Relaxed surfaces of CoPd2Te2 (Ibam)

Miller indices refer to the conventional cell with roughly a = 6.3 Å, b = 11.2 Å, c = 5.2 Å. A slab's termination, or an adsorbate's site, needn't be the most stable one. Unless it was free, the lattice is the bulk crystal's, which may come from another functional.

A (010) slab (8 Co, 16 Pd and 16 Te atoms), relaxed in r2SCAN:
40
Lattice="8.1848 0 0 1.5321 8.0424 0 0 0 23.0292" pbc="T T F"
Te 1.089 0.902 7.02
Te 5.436 1.115 7.036
Te 5.948 4.924 7.02
Te 2.11 5.136 7.036
Pd 3.05 2.532 7.667
Pd 8.325 3.508 7.662
Pd 7.908 6.554 7.667
Pd 4.999 7.529 7.662
Co 7.354 1.006 8.695
Co 5.69 3.015 8.694
Co 4.027 5.027 8.695
Co 2.364 7.036 8.694
Pd 4.757 0.556 9.94
Pd 1.734 1.435 9.927
Pd 1.431 4.577 9.94
Pd 6.592 5.456 9.927
Te 7.571 2.877 10.331
Te 3.789 3.137 10.326
Te 4.244 6.898 10.331
Te 8.648 7.158 10.326
Te 5.148 0.873 12.704
Te 1.367 1.133 12.699
Te 1.822 4.894 12.704
Te 6.225 5.154 12.699
Pd 7.204 2.575 13.102
Pd 4.18 3.454 13.089
Pd 3.877 6.596 13.102
Pd 9.038 7.475 13.089
Co 3.247 0.995 14.335
Co 1.584 3.004 14.334
Co 8.106 5.016 14.335
Co 6.442 7.025 14.334
Pd 0.612 0.502 15.368
Pd 5.888 1.477 15.362
Pd 5.471 4.523 15.368
Pd 2.561 5.499 15.362
Te 3.501 2.895 15.993
Te 7.848 3.107 16.009
Te 8.36 6.916 15.993
Te 4.522 7.129 16.009

A (010) slab with S added as an adsorbate (8 Co, 16 Pd, 1 S and 16 Te atoms, net moment 0.1 μB), relaxed in r2SCAN with the first 20 atoms held:
41
Lattice="8.1848 0 0 1.5321 8.0424 0 0 0 23.0292" pbc="T T F"
Te 1.089 0.902 5.77
Te 5.436 1.115 5.786
Te 5.948 4.924 5.77
Te 2.11 5.136 5.786
Pd 3.05 2.532 6.417
Pd 8.325 3.508 6.412
Pd 7.908 6.554 6.417
Pd 4.999 7.529 6.412
Co 7.354 1.006 7.445
Co 5.69 3.015 7.444
Co 4.027 5.027 7.445
Co 2.364 7.036 7.444
Pd 4.757 0.556 8.69
Pd 1.734 1.435 8.677
Pd 1.431 4.577 8.69
Pd 6.592 5.456 8.677
Te 7.571 2.877 9.081
Te 3.789 3.137 9.076
Te 4.244 6.898 9.081
Te 8.648 7.158 9.076
Te 1.395 1.109 11.409
Te 1.796 4.922 11.412
Te 5.162 0.893 11.51
Te 6.221 5.144 11.516
Pd 4.176 3.484 11.843
Pd 7.208 2.549 11.87
Pd 3.878 6.599 11.875
Pd 9.045 7.474 11.866
Co 1.603 3.011 12.923
Co 3.257 1.046 13.103
Co 8.112 4.98 13.109
Co 6.46 7.041 13.12
Pd 0.648 0.51 14.093
Pd 2.522 5.527 14.09
Pd 5.971 1.531 14.235
Pd 5.378 4.517 14.201
Te 3.325 2.93 14.744
Te 8.073 3.088 14.749
Te 8.379 6.889 14.746
Te 4.515 7.179 14.749
S 5.707 3.053 16.127

A (010) slab with S added as an adsorbate (8 Co, 16 Pd, 1 S and 16 Te atoms, net moment 0.7 μB), relaxed in r2SCAN with the first 20 atoms held:
41
Lattice="8.1848 0 0 1.5321 8.0424 0 0 0 23.0292" pbc="T T F"
Te 1.089 0.902 5.77
Te 5.436 1.115 5.786
Te 5.948 4.924 5.77
Te 2.11 5.136 5.786
Pd 3.05 2.532 6.417
Pd 8.325 3.508 6.412
Pd 7.908 6.554 6.417
Pd 4.999 7.529 6.412
Co 7.354 1.006 7.445
Co 5.69 3.015 7.444
Co 4.027 5.027 7.445
Co 2.364 7.036 7.444
Pd 4.757 0.556 8.69
Pd 1.734 1.435 8.677
Pd 1.431 4.577 8.69
Pd 6.592 5.456 8.677
Te 7.571 2.877 9.081
Te 3.789 3.137 9.076
Te 4.244 6.898 9.081
Te 8.648 7.158 9.076
Te 1.842 4.866 11.415
Te 6.21 5.175 11.409
Te 5.167 0.888 11.507
Te 1.362 1.127 11.514
Pd 9.067 7.468 11.833
Pd 7.181 2.577 11.881
Pd 4.175 3.462 11.87
Pd 3.884 6.595 11.878
Co 8.112 5.024 12.92
Co 3.269 1.011 13.125
Co 1.546 3.01 13.123
Co 6.485 7.024 13.089
Pd 5.484 4.552 14.098
Pd 2.586 5.446 14.089
Pd 0.604 0.39 14.188
Pd 5.96 1.541 14.251
Te 8.359 6.737 14.716
Te 4.572 7.109 14.745
Te 3.482 2.91 14.765
Te 7.861 3.348 14.773
S 7.452 1.033 16.125

A (010) slab with S added as an adsorbate (8 Co, 16 Pd, 1 S and 16 Te atoms, net moment 0.5 μB), relaxed in r2SCAN with the first 20 atoms held:
41
Lattice="8.1848 0 0 1.5321 8.0424 0 0 0 23.0292" pbc="T T F"
Te 1.089 0.902 5.77
Te 5.436 1.115 5.786
Te 5.948 4.924 5.77
Te 2.11 5.136 5.786
Pd 3.05 2.532 6.417
Pd 8.325 3.508 6.412
Pd 7.908 6.554 6.417
Pd 4.999 7.529 6.412
Co 7.354 1.006 7.445
Co 5.69 3.015 7.444
Co 4.027 5.027 7.445
Co 2.364 7.036 7.444
Pd 4.757 0.556 8.69
Pd 1.734 1.435 8.677
Pd 1.431 4.577 8.69
Pd 6.592 5.456 8.677
Te 7.571 2.877 9.081
Te 3.789 3.137 9.076
Te 4.244 6.898 9.081
Te 8.648 7.158 9.076
Te 6.239 5.169 11.443
Te 5.141 0.876 11.472
Te 1.363 1.134 11.459
Te 1.822 4.893 11.473
Pd 4.217 3.489 11.788
Pd 7.185 2.588 11.856
Pd 3.885 6.582 11.86
Pd 9.032 7.475 11.85
Co 3.243 1.003 13.088
Co 1.584 3.005 13.089
Co 8.101 5.028 13.1
Co 6.449 7.023 13.098
Pd 0.61 0.506 14.119
Pd 5.894 1.481 14.126
Pd 5.482 4.535 14.129
Pd 2.557 5.511 14.129
Te 3.512 2.908 14.691
Te 4.524 7.157 14.749
Te 7.872 3.112 14.755
Te 8.362 6.926 14.763
S 3.103 2.562 16.903
